Relaxed structures from a DFT study of a vacancy of La next to a vacancy of O in LaAlO3 (R-3c)

They can include metastable forms and reference structures, such as a clean host or a free molecule. Learned potentials proposed many of the starting structures, and made any amorphous part.

A periodic cell (Al32La31O95, charge +1), relaxed in HSE06:
158
Lattice="0 0 -13.0697 0 -12.3752 4.3566 -10.7172 6.1876 4.3566" pbc="T T T"
Al -0.001 -6.165 -10.886
La -0.029 -0.002 -9.926
O -2.679 0.081 -9.907
O -1.235 -2.155 -9.782
O -3.939 -2.302 -9.697
O -1.232 -6.909 -9.626
O -6.565 2.33 -9.632
Al -2.682 -7.726 -8.712
Al -8.033 1.538 -8.711
O -1.42 -3.896 -7.76
O -4.152 0.778 -7.779
La -2.837 -1.636 -7.68
O -1.451 -8.635 -7.571
O -4.082 -3.941 -7.591
O -6.832 0.626 -7.567
O -1.49 0.673 -7.552
O -9.478 5.295 -7.59
O -0.005 -10.891 -7.543
O -2.727 -6.259 -7.517
O -5.347 -1.605 -7.543
O -8.056 3.023 -7.518
Al -0.282 -0.167 -6.658
Al -5.339 -9.288 -6.535
Al -2.68 -4.64 -6.543
Al -5.372 0 -6.549
Al -8.046 4.645 -6.522
O -5.345 -7.652 -5.568
O -2.601 -2.981 -5.565
O -10.691 1.643 -5.574
O -3.888 -9.901 -5.507
La -2.692 -7.716 -5.457
O -6.627 -5.319 -5.475
O -1.253 -5.33 -5.481
La -5.4 -3.12 -5.467
O -8.059 -3.029 -5.541
O -9.267 -0.636 -5.492
O -3.864 -0.632 -5.51
La -8.047 1.531 -5.458
O -5.353 1.629 -5.55
La -8.012 -7.726 -5.411
La -0.016 -3.215 -5.42
La -10.701 -3.075 -5.406
La -2.808 1.598 -5.445
O -1.207 -10.062 -5.288
O -9.286 -5.409 -5.334
O -3.923 -5.351 -5.309
O -6.564 -0.773 -5.305
O -9.277 3.898 -5.296
O -1.086 -0.65 -5.194
Al -2.698 -10.81 -4.371
Al -5.355 -6.18 -4.37
Al -8.03 -1.544 -4.366
Al -10.698 3.076 -4.355
Al -2.675 -1.546 -4.336
O -6.796 -6.978 -3.38
O -1.411 -7.006 -3.391
O -9.486 -2.32 -3.395
O -4.127 -2.348 -3.429
O -6.8 2.332 -3.395
La -5.36 -9.265 -3.281
La -8.024 -4.635 -3.288
La -2.693 -4.645 -3.257
La -10.707 -0.013 -3.269
La -5.365 -0.014 -3.265
O -9.479 2.139 -3.263
O -4.098 2.193 -3.258
O -2.735 -9.353 -3.188
O -4.099 -7.069 -3.25
O -5.369 -4.716 -3.175
O -0.005 -4.693 -3.191
O -6.807 -2.459 -3.242
O -1.459 -2.458 -3.217
O -8.01 -0.07 -3.168
O -2.718 -0.098 -3.14
O -10.607 4.522 -3.064
Al -2.664 -7.762 -2.201
Al -10.713 -3.096 -2.167
Al -5.349 -3.09 -2.196
Al -0.002 -3.082 -2.192
Al -2.666 1.532 -2.201
Al -8.047 1.564 -2.195
O -8.165 3.307 -1.251
O -1.19 -8.592 -1.197
O -2.604 -6.167 -1.175
O -8.096 -6.103 -1.154
O -3.887 -3.756 -1.15
O -10.687 -1.495 -1.163
O -5.35 -1.444 -1.227
O -6.603 -8.357 -1.102
La -5.335 -6.162 -1.094
O -9.268 -3.772 -1.134
La -8.014 -1.559 -1.089
La -2.702 -1.559 -1.073
O -6.615 0.971 -1.101
O -3.914 -8.484 -0.962
O -1.213 -3.861 -0.95
O -6.562 -3.84 -0.984
O -9.281 0.809 -0.962
O -3.917 0.823 -0.952
Al -5.361 -9.271 -0.001
Al -7.943 -4.585 0.004
Al -2.661 -4.638 0.008
Al -10.712 -0.011 0.001
Al -5.35 0.005 0.002
O -1.374 -10.193 0.814
O -9.524 3.954 0.845
O -4.091 -5.442 0.942
La -7.924 -7.712 1.032
O -6.715 -5.562 1.006
O -9.457 -5.413 0.984
O -6.788 -0.771 0.95
O -1.417 -0.774 0.981
La -2.725 -7.677 1.108
O -1.448 -5.525 1.147
O -8.051 -3.073 1.058
La 0.001 -3.113 1.083
La -10.623 -3.032 1.055
O -9.466 -0.858 1.127
O -4.107 -0.919 1.093
La -8.018 1.459 1.113
La -2.7 1.557 1.086
O -5.344 -7.813 1.188
O -0.097 -7.773 1.233
O -2.654 -3.158 1.193
La -5.412 -3.128 1.165
O -5.338 1.453 1.216
O -6.8 3.649 1.153
Al -5.411 -6.159 2.195
Al -8.038 -1.614 2.201
Al -2.688 -1.547 2.17
O -9.668 -5.237 2.432
O -2.61 -9.202 3.105
O -1.232 -11.48 3.22
La -5.316 -9.278 3.246
O -3.915 -6.861 3.21
O -5.234 -4.593 3.184
O -6.58 -2.154 3.233
La -10.703 0.008 3.249
O -8.016 0.073 3.159
O -9.244 2.469 3.177
O -10.709 4.706 3.174
La -2.688 -4.654 3.257
La -5.372 -0.001 3.253
O -6.602 -7.039 3.392
O -9.369 -2.212 3.407
Al -5.429 -3.138 4.325
Al -7.903 -7.805 4.461
Al -10.685 -2.96 4.464
O -4.12 -8.553 5.27
O -9.507 0.768 5.273
La -5.403 -6.105 5.387
O -6.714 -3.852 5.436
La -7.994 -1.626 5.395
O -8.069 -6.319 5.543
O -9.537 -3.958 5.501
La -10.684 -6.158 5.591
Al -8.041 -4.642 6.451
Al -10.713 -6.187 8.709

A periodic cell (Al32La31O95, net moment 1 μB), relaxed in HSE06:
158
Lattice="0 0 -13.0697 0 -12.3752 4.3566 -10.7172 6.1876 4.3566" pbc="T T T"
La -0.003 -3.087 -11.972
O -1.398 -0.614 -11.944
Al -0.003 -6.167 -10.879
Al -2.672 -1.549 -10.882
La -0.034 -9.293 -9.771
O -0.231 -4.65 -9.789
O -1.257 -2.177 -9.789
La -5.338 0.001 -9.797
O -2.839 -0.018 -9.781
La -0.031 0.009 -9.844
Al -5.359 -3.094 -8.708
Al 0 -3.112 -8.725
Al -8.041 1.551 -8.709
O -2.498 -6.157 -7.665
O -5.212 -1.539 -7.661
O -1.303 0.646 -7.673
O -4.119 0.869 -7.683
O -7.815 3.131 -7.675
O -1.39 -8.623 -7.646
O -4.076 -8.346 -7.583
La -5.349 -6.188 -7.608
La -0.005 -6.191 -7.627
O -4.097 -3.997 -7.618
O -6.781 -3.712 -7.593
O -1.408 -3.681 -7.583
La -7.958 -1.51 -7.599
La -2.726 -1.461 -7.569
O -6.758 0.657 -7.646
O -9.432 0.97 -7.558
La -5.321 3.022 -7.629
O -9.444 5.283 -7.646
Al -0.001 -0.157 -6.651
Al -0.004 -9.282 -6.533
Al -2.676 -4.631 -6.538
Al -5.307 0.029 -6.515
O -1.295 -10.213 -5.508
La -2.699 -7.754 -5.457
O -3.952 -5.595 -5.463
O -8.29 -3.102 -5.48
O -6.675 -0.926 -5.513
O -1.236 -0.916 -5.499
O -9.286 3.67 -5.507
O -3.971 -9.932 -5.437
O -5.562 -7.756 -5.415
O -0.197 -7.758 -5.41
O -6.647 -5.273 -5.42
O -1.273 -5.292 -5.439
La -5.339 -3.068 -5.443
O -2.836 -3.12 -5.411
La -0.027 -3.128 -5.44
O -4.041 -0.788 -5.429
O -9.336 -0.608 -5.38
La -8.042 1.525 -5.447
O -5.59 1.533 -5.417
Al 0 -6.184 -4.358
Al -8.039 -1.537 -4.357
Al -2.677 -1.488 -4.378
Al -2.671 -10.829 -4.295
Al -5.373 -6.193 -4.341
Al -5.368 3.041 -4.332
O -2.494 -9.197 -3.378
La -0.045 -9.25 -3.324
O -10.524 -4.623 -3.294
La -8.041 -4.628 -3.288
O -5.161 -4.634 -3.281
La -2.69 -4.606 -3.282
O -6.757 -2.48 -3.33
O -1.379 -2.452 -3.309
O -7.801 0 -3.266
La -5.266 0.026 -3.33
O -9.446 2.135 -3.311
O -10.443 4.604 -3.317
O -4.12 -7.125 -3.22
O -6.788 -6.755 -3.213
O -1.401 -6.77 -3.218
O -9.425 -2.166 -3.21
O -4.064 -2.194 -3.21
O -2.512 -0.058 -3.189
La -0.068 -0.05 -3.215
O -4.121 2.254 -3.21
O -6.779 2.497 -3.228
Al -2.622 -7.757 -2.204
Al -8.028 -7.738 -2.188
Al -5.366 -3.086 -2.19
Al -0.004 -3.097 -2.184
Al -8.041 1.542 -2.185
O -6.67 -4.018 -1.153
O -1.307 -4.041 -1.151
O -3.948 -8.675 -1.121
O -6.577 -8.359 -1.091
O -1.232 -8.387 -1.072
La -5.388 -6.118 -1.101
La -0.005 -6.148 -1.099
O -3.984 -3.757 -1.052
O -5.562 -1.557 -1.077
O -0.202 -1.563 -1.079
La -8.03 -1.538 -1.102
La -2.708 -1.537 -1.097
O -9.319 0.61 -1.129
O -3.976 0.63 -1.125
O -8.284 3.127 -1.099
La -5.339 3.082 -1.079
O -2.896 -6.263 -1.041
O -8.26 -6.214 -1.014
O -9.343 -3.75 -1.048
O -6.658 0.946 -1.043
Al -2.686 -4.656 0.011
Al -8.058 -4.622 0.017
Al -5.368 0.012 -0.008
Al -0.008 -0.002 -0.005
Al -0.002 -9.121 0.107
O -5.171 -7.7 1.02
O -1.393 -5.563 1.049
O -7.832 -3.061 1.045
O -1.318 -9.89 1.148
La -2.697 -7.776 1.09
La -7.976 -7.748 1.064
O -6.761 -5.522 1.067
O -4.079 -5.245 1.143
La -5.351 -3.075 1.089
O -2.483 -3.089 1.08
O -9.447 -0.906 1.074
O -4.08 -0.906 1.069
O -6.767 -0.604 1.131
La -2.688 1.544 1.086
O -10.519 1.565 1.062
La -8.028 1.551 1.08
O -5.163 1.564 1.067
O -6.758 3.727 1.052
O -9.429 4.033 1.141
O -9.48 -5.178 1.267
Al -2.674 -10.827 2.111
Al -5.351 -6.186 2.17
Al -8.054 -1.562 2.166
Al -5.365 3.085 2.176
O -6.67 -7.114 3.194
O -1.289 -7.125 3.209
O -9.404 -2.612 3.171
O -3.966 -2.474 3.232
O -6.658 2.138 3.203
O -1.286 -11.468 3.297
O -2.842 -9.298 3.289
O -3.975 -6.853 3.276
O -9.406 -6.69 3.35
O -5.521 -4.663 3.3
La -7.975 -4.639 3.274
La -2.696 -4.633 3.275
O -6.668 -2.213 3.281
O -8.267 -0.059 3.315
O -9.336 2.439 3.291
La -8.038 4.634 3.27
Al -2.68 -7.731 4.346
Al -8.054 -7.718 4.36
O -9.501 -4.102 5.276
O -7.809 -6.187 5.434
O -10.451 -1.484 5.454
Al -8.05 -4.656 6.513
O -9.331 -5.578 7.561

A periodic cell (Al32La31O95, charge -1), relaxed in HSE06:
158
Lattice="0 0 -13.0697 0 -12.3752 4.3566 -10.7172 6.1876 4.3566" pbc="T T T"
O -1.365 -0.645 -11.921
Al -0.01 -6.169 -10.879
Al -2.682 -1.55 -10.879
La -0.038 -9.285 -9.766
O -0.26 -4.641 -9.802
La -5.344 0.013 -9.79
O -2.857 0.003 -9.807
La -0.038 0.004 -9.84
La -8.035 4.634 -9.792
O -1.318 -2.172 -9.725
Al -0.01 -3.112 -8.727
Al -2.679 1.547 -8.653
Al -8.039 1.555 -8.705
O -1.365 -8.634 -7.684
O -4.055 -3.992 -7.684
O -6.736 0.643 -7.685
O -1.292 0.638 -7.699
O -4.099 0.843 -7.671
O -7.794 3.117 -7.655
O -9.404 5.284 -7.697
O -4.05 -8.365 -7.561
La -5.352 -6.192 -7.614
O -2.478 -6.17 -7.649
La -0.006 -6.188 -7.629
O -6.748 -3.743 -7.569
O -5.204 -1.557 -7.637
La -7.957 -1.508 -7.597
La -2.729 -1.466 -7.569
O -1.365 -3.712 -7.546
O -9.407 0.959 -7.531
Al 0 -0.162 -6.649
Al -0.007 -9.283 -6.531
Al -2.683 -4.629 -6.543
Al -5.31 0.028 -6.516
Al -8.041 4.631 -6.538
O -9.366 3.692 -5.554
O -1.32 -10.196 -5.52
O -4.009 -5.546 -5.528
O -8.3 -3.082 -5.501
O -6.7 -0.901 -5.523
O -1.261 -0.908 -5.519
O -4.005 -9.923 -5.397
O -5.584 -7.736 -5.444
La -2.714 -7.741 -5.437
O -0.212 -7.744 -5.433
O -6.696 -5.271 -5.365
O -1.323 -5.294 -5.382
La -5.341 -3.071 -5.437
O -2.856 -3.102 -5.437
La -0.035 -3.13 -5.434
O -4.067 -0.78 -5.395
La -8.035 1.547 -5.446
O -5.597 1.547 -5.446
O -9.366 -0.599 -5.339
Al -5.369 -6.185 -4.35
Al -0.006 -6.19 -4.355
Al -8.041 -1.536 -4.355
Al -2.682 -1.493 -4.376
Al -5.309 3.066 -4.377
O -2.501 -9.212 -3.363
O -6.737 -2.49 -3.364
O -9.407 2.137 -3.361
La -0.066 -9.237 -3.324
O -4.043 -7.072 -3.345
O -10.513 -4.64 -3.269
La -8.028 -4.64 -3.268
O -5.146 -4.64 -3.269
La -2.689 -4.64 -3.268
O -1.357 -2.458 -3.346
La -5.269 0.047 -3.333
O -10.431 4.593 -3.301
La -5.269 -9.327 -3.203
O -6.737 -6.789 -3.171
O -1.357 -6.822 -3.19
O -9.404 -2.188 -3.195
O -4.044 -2.207 -3.19
O -2.501 -0.068 -3.175
O -7.794 -0.021 -3.24
La -0.066 -0.043 -3.213
O -4.099 2.253 -3.221
O -6.736 2.453 -3.207
Al -2.682 -7.787 -2.16
Al -5.369 -3.095 -2.186
Al -0.006 -3.09 -2.182
Al -8.039 1.54 -2.188
Al -2.679 1.547 -2.24
O -6.696 -4.01 -1.172
O -1.323 -3.988 -1.155
O -9.363 0.638 -1.156
O -4.067 -8.501 -1.142
La -5.341 -6.21 -1.099
O -2.856 -6.18 -1.098
La -0.035 -6.151 -1.102
La -8.035 -1.539 -1.101
O -5.584 -1.546 -1.091
La -2.714 -1.54 -1.099
O -0.213 -1.537 -1.103
O -4.005 0.642 -1.14
O -8.295 3.14 -1.119
La -5.344 3.082 -1.103
O -6.7 -8.38 -1.014
O -1.261 -8.374 -1.019
O -8.3 -6.199 -1.034
O -9.37 -3.736 -1.009
O -4.009 -3.736 -1.01
O -6.696 0.944 -0.995
Al -2.683 -4.651 0.007
Al -8.055 -4.627 0.013
Al -5.369 0.008 -0.003
Al -0.007 0.002 -0.005
Al 0 -9.119 0.112
La -2.729 -7.814 1.032
O -1.365 -5.567 1.01
O -6.748 -5.536 1.034
O -9.408 -0.914 1.024
O -4.05 -0.915 1.026
O -6.737 3.72 1.016
La -7.957 -7.772 1.061
O -5.204 -7.723 1.099
O -4.055 -5.287 1.148
O -7.812 -3.078 1.067
La -5.352 -3.088 1.078
O -2.478 -3.109 1.11
La -0.006 -3.092 1.092
O -10.513 1.548 1.088
La -8.028 1.547 1.088
O -5.148 1.548 1.088
La -2.691 1.547 1.088
O -1.292 -9.918 1.163
O -6.737 -0.624 1.161
O -9.408 4.01 1.154
O -9.473 -5.184 1.288
Al -5.363 -6.188 2.177
Al -8.056 -1.563 2.169
Al -5.369 3.087 2.18
O -9.438 -2.599 3.146
O -6.71 -7.076 3.202
O -1.319 -7.11 3.188
O -4.012 -2.444 3.203
O -6.696 2.15 3.171
O -1.32 -11.46 3.339
O -2.857 -9.285 3.273
O -4.012 -6.838 3.33
La -7.985 -4.64 3.267
O -5.538 -4.641 3.267
La -2.708 -4.64 3.267
O -6.71 -2.205 3.331
O -8.295 -0.047 3.298
O -9.363 2.455 3.332
O -9.438 -6.683 3.387
Al -2.682 -7.731 4.343
Al -8.056 -7.718 4.364
Al -5.363 -3.092 4.357
O -9.473 -4.096 5.246
O -7.812 -6.201 5.465
O -10.431 -1.497 5.476
Al -8.055 -4.653 6.521
O -9.37 -5.546 7.542

A periodic cell (Al32La31O95, charge +1), relaxed in DD-r2SCAN (22.6% exact exchange):
158
Lattice="0 0 -13.0462 0 -12.3347 4.3487 -10.6821 6.1673 4.3487" pbc="T T T"
Al -0.004 -6.147 -10.865
Al -5.326 3.075 -10.867
La -0.027 -0.006 -9.902
O -1.256 -2.208 -9.776
O -2.631 0.054 -9.841
O -3.946 -2.286 -9.691
O -1.258 -6.881 -9.635
O -6.576 2.333 -9.637
Al 0.001 -12.334 -8.697
Al -2.677 -7.702 -8.692
Al -8.01 1.533 -8.692
O -1.398 -3.898 -7.72
La -2.823 -1.626 -7.665
O -4.105 0.76 -7.732
O -1.422 -8.558 -7.553
O -4.054 -3.891 -7.573
O -6.679 -3.848 -7.603
O -6.779 0.676 -7.551
O -9.423 5.327 -7.57
O -0.039 -10.84 -7.547
O -2.741 -6.221 -7.527
O -5.353 -1.584 -7.548
O -1.443 0.751 -7.512
O -8.06 3.032 -7.527
Al -0.272 -0.155 -6.644
Al 0 -9.255 -6.508
Al -2.677 -4.629 -6.529
Al -5.354 -0.001 -6.532
Al -8.021 4.63 -6.507
O -3.908 -9.93 -5.497
O -5.3 -7.652 -5.518
O -6.629 -5.35 -5.469
O -1.272 -5.353 -5.47
O -8.008 -3.039 -5.501
O -2.579 -2.992 -5.524
O -9.266 -0.687 -5.483
O -3.876 -0.678 -5.498
O -10.631 1.612 -5.53
O -5.318 1.601 -5.504
La -7.99 -7.701 -5.395
La -2.687 -7.701 -5.442
La -0.025 -3.21 -5.412
La -10.667 -3.067 -5.395
La -5.381 -3.107 -5.449
La -8.021 1.524 -5.443
La -2.798 1.587 -5.423
O -1.24 -10.012 -5.302
O -9.283 -5.375 -5.338
O -3.937 -5.329 -5.32
O -6.573 -0.759 -5.317
O -9.278 3.9 -5.306
O -1.101 -0.64 -5.202
Al -2.689 -10.773 -4.355
Al -5.34 -6.161 -4.358
Al -8.007 -1.541 -4.356
Al -2.67 -1.541 -4.322
Al -10.668 3.064 -4.345
O -1.385 -6.993 -3.357
O -9.43 -2.33 -3.361
O -4.09 -2.348 -3.39
O -6.757 2.315 -3.359
La -5.347 -9.237 -3.271
O -6.75 -6.969 -3.35
La -7.999 -4.616 -3.279
La -10.676 -0.012 -3.265
La -5.354 -0.012 -3.253
O -2.758 -9.294 -3.211
O -4.065 -6.992 -3.229
O -5.385 -4.678 -3.196
O -0.036 -4.661 -3.207
La -2.688 -4.631 -3.25
O -6.76 -2.395 -3.229
O -1.436 -2.399 -3.201
O -2.737 -0.071 -3.165
O -8.02 -0.049 -3.19
O -9.43 2.184 -3.248
O -4.066 2.236 -3.239
O -10.623 4.525 -3.091
Al -2.659 -7.736 -2.192
Al -5.336 -3.08 -2.186
Al -0.008 -3.072 -2.186
Al -2.663 1.527 -2.19
Al -8.027 1.561 -2.189
O -1.213 -8.613 -1.192
O -5.308 -1.462 -1.185
O -8.121 3.275 -1.218
O -6.61 -8.384 -1.101
O -2.575 -6.169 -1.138
O -8.033 -6.104 -1.128
La -5.326 -6.146 -1.087
O -9.274 -3.817 -1.123
O -3.907 -3.796 -1.147
La -2.697 -1.556 -1.069
O -10.629 -1.509 -1.132
La -7.993 -1.547 -1.084
O -6.621 0.918 -1.103
O -3.928 -8.452 -0.979
O -6.576 -3.816 -1.005
O -1.241 -3.835 -0.968
O -9.277 0.81 -0.979
O -3.932 0.825 -0.969
Al -5.349 -9.241 0.005
Al -7.922 -4.572 0.007
Al -2.659 -4.624 0.012
Al -10.68 -0.014 0.006
Al -5.337 0.006 0.008
O -1.353 -10.159 0.849
O -9.477 3.927 0.861
La -7.907 -7.68 1.043
O -6.678 -5.497 1.016
O -9.407 -5.415 0.998
O -4.059 -5.435 0.971
O -8.051 -3.053 1.042
O -6.747 -0.78 0.973
O -1.391 -0.788 1.003
La -2.721 -7.655 1.112
La -0.004 -3.102 1.087
La -10.595 -3.026 1.06
O -4.069 -0.851 1.113
O -9.415 -0.815 1.132
La -7.994 1.464 1.114
La -2.692 1.55 1.087
O -5.355 -7.766 1.161
O -0.12 -7.726 1.198
O -1.418 -5.452 1.15
La -5.397 -3.116 1.163
O -2.688 -3.126 1.162
O -5.359 1.472 1.184
O -6.758 3.693 1.16
Al -5.4 -6.136 2.197
Al -8.014 -1.609 2.2
Al -2.681 -1.544 2.172
O -9.564 -5.304 2.46
O -2.586 -9.193 3.138
O -1.259 -11.493 3.217
La -5.309 -9.248 3.247
O -3.933 -6.883 3.209
O -5.208 -4.592 3.204
O -6.577 -2.176 3.228
La -10.668 0.016 3.249
O -7.976 0.055 3.183
O -9.245 2.414 3.171
O -10.645 4.675 3.194
La -2.681 -4.639 3.255
La -5.357 -0.001 3.252
O -6.607 -7.008 3.368
O -9.362 -2.212 3.377
Al -5.415 -3.127 4.32
Al -7.882 -7.767 4.455
Al -10.656 -2.95 4.456
O -4.085 -8.533 5.292
O -9.448 0.753 5.294
La -5.388 -6.09 5.383
La -7.972 -1.618 5.386
O -8.073 -6.283 5.519
O -9.489 -3.906 5.496
La -10.65 -6.143 5.581
Al -8.018 -4.628 6.442

A periodic cell (Al32La31O95, net moment 1 μB), relaxed in DD-r2SCAN (22.6% exact exchange):
158
Lattice="0 0 -13.0462 0 -12.3347 4.3487 -10.6821 6.1673 4.3487" pbc="T T T"
La -0.003 -3.08 -11.95
O -1.382 -0.641 -11.926
Al -0.001 -6.149 -10.858
Al -2.662 -1.545 -10.859
La -0.028 -9.265 -9.752
La -2.679 -4.618 -9.775
O -0.185 -4.638 -9.767
O -1.263 -2.203 -9.776
La -5.319 -0.001 -9.777
O -2.792 -0.019 -9.756
La -0.027 0.007 -9.822
La -8.008 4.619 -9.78
Al -5.337 -3.084 -8.688
Al -8.014 1.542 -8.691
O -4.095 0.847 -7.667
O -7.83 3.115 -7.654
O -1.375 -8.569 -7.623
O -4.051 -8.349 -7.575
La -5.331 -6.17 -7.592
La -0.003 -6.17 -7.611
O -2.526 -6.141 -7.647
O -4.069 -3.956 -7.596
O -6.744 -3.728 -7.582
O -1.39 -3.703 -7.576
La -7.937 -1.51 -7.583
O -5.224 -1.534 -7.644
La -2.716 -1.461 -7.553
O -6.728 0.674 -7.624
O -1.289 0.673 -7.646
O -9.392 0.934 -7.553
La -5.306 3.012 -7.615
O -9.401 5.293 -7.621
Al -0.006 -0.153 -6.633
Al -0.003 -9.253 -6.519
Al -2.665 -4.617 -6.524
Al -5.288 0.028 -6.499
Al -8 4.62 -6.529
O -1.297 -10.154 -5.488
O -8.223 -3.096 -5.467
O -6.657 -0.903 -5.491
O -1.235 -0.892 -5.476
O -9.263 3.687 -5.484
O -3.965 -9.93 -5.433
O -5.503 -7.733 -5.401
La -2.687 -7.728 -5.445
O -0.156 -7.733 -5.399
O -3.947 -5.548 -5.443
O -6.634 -5.289 -5.415
O -1.277 -5.303 -5.435
La -5.323 -3.065 -5.43
O -2.79 -3.107 -5.402
La -0.023 -3.118 -5.425
O -4.03 -0.803 -5.424
O -9.312 -0.64 -5.383
La -8.015 1.52 -5.436
O -5.549 1.525 -5.403
Al -2.668 -1.483 -4.368
Al -10.68 3.064 -4.358
Al -2.662 -10.794 -4.282
Al -5.353 -6.176 -4.329
Al -8.012 -1.534 -4.347
Al -5.354 3.024 -4.317
O -2.519 -9.168 -3.368
La -0.046 -9.225 -3.315
O -10.525 -4.61 -3.286
La -8.016 -4.617 -3.278
O -5.183 -4.619 -3.274
La -2.683 -4.595 -3.272
O -6.727 -2.443 -3.309
O -1.369 -2.42 -3.288
O -7.82 0.002 -3.263
La -5.253 0.022 -3.318
O -9.404 2.162 -3.29
O -10.45 4.593 -3.31
O -4.095 -7.076 -3.201
O -6.755 -6.764 -3.214
O -1.386 -6.775 -3.221
O -9.385 -2.188 -3.212
O -4.043 -2.214 -3.212
O -2.537 -0.059 -3.182
La -0.071 -0.046 -3.21
O -4.1 2.264 -3.195
O -6.75 2.467 -3.222
Al -2.607 -7.731 -2.201
Al -5.347 -3.077 -2.185
Al -0.003 -3.088 -2.178
Al -8.015 1.537 -2.178
Al -2.666 1.54 -2.24
O -3.931 -8.643 -1.11
O -6.559 -8.358 -1.094
O -1.232 -8.384 -1.078
La -5.373 -6.097 -1.095
La -0.001 -6.131 -1.095
O -6.652 -3.983 -1.139
O -1.308 -4.006 -1.136
O -9.319 -3.768 -1.054
O -3.976 -3.774 -1.058
O -5.504 -1.554 -1.071
O -0.162 -1.561 -1.071
La -8.001 -1.533 -1.098
La -2.695 -1.533 -1.092
O -9.296 0.634 -1.116
O -3.968 0.652 -1.109
O -6.643 0.909 -1.052
O -8.219 3.114 -1.089
La -5.321 3.069 -1.074
O -8.195 -6.194 -1.01
O -2.852 -6.248 -1.035
Al -8.03 -4.607 0.02
Al -2.676 -4.643 0.013
Al -10.681 0.002 0
Al -5.348 0.01 -0.005
Al -0.006 -0.004 -0.002
Al -0.008 -9.098 0.105
O -5.179 -7.676 1.014
O -7.84 -3.052 1.043
O -1.305 -9.89 1.138
La -2.683 -7.751 1.095
La -7.958 -7.725 1.068
O -6.727 -5.48 1.076
O -1.379 -5.515 1.061
O -4.055 -5.256 1.136
La -5.332 -3.066 1.089
O -2.512 -3.078 1.078
O -9.406 -0.877 1.084
O -4.055 -0.875 1.08
O -6.734 -0.631 1.124
La -8.003 1.543 1.082
La -2.68 1.536 1.087
O -10.52 1.559 1.062
O -5.186 1.557 1.067
O -6.725 3.742 1.064
O -9.391 3.993 1.131
O -9.436 -5.187 1.259
Al -5.329 -6.169 2.167
Al -8.026 -1.56 2.164
Al -5.345 3.073 2.175
O -6.652 -7.068 3.198
O -1.293 -7.074 3.214
O -9.375 -2.585 3.176
O -3.96 -2.441 3.236
O -6.643 2.157 3.211
O -1.29 -11.461 3.286
O -2.794 -9.269 3.283
O -3.969 -6.861 3.265
O -9.376 -6.691 3.335
O -5.467 -4.65 3.297
La -7.937 -4.626 3.27
O -6.651 -2.234 3.27
O -8.204 -0.062 3.31
O -9.311 2.402 3.278
Al -2.669 -7.708 4.341
Al -8.025 -7.693 4.356
O -9.455 -4.063 5.278
O -7.816 -6.169 5.427
O -10.458 -1.484 5.445
Al -8.021 -4.644 6.504
O -9.309 -5.533 7.558
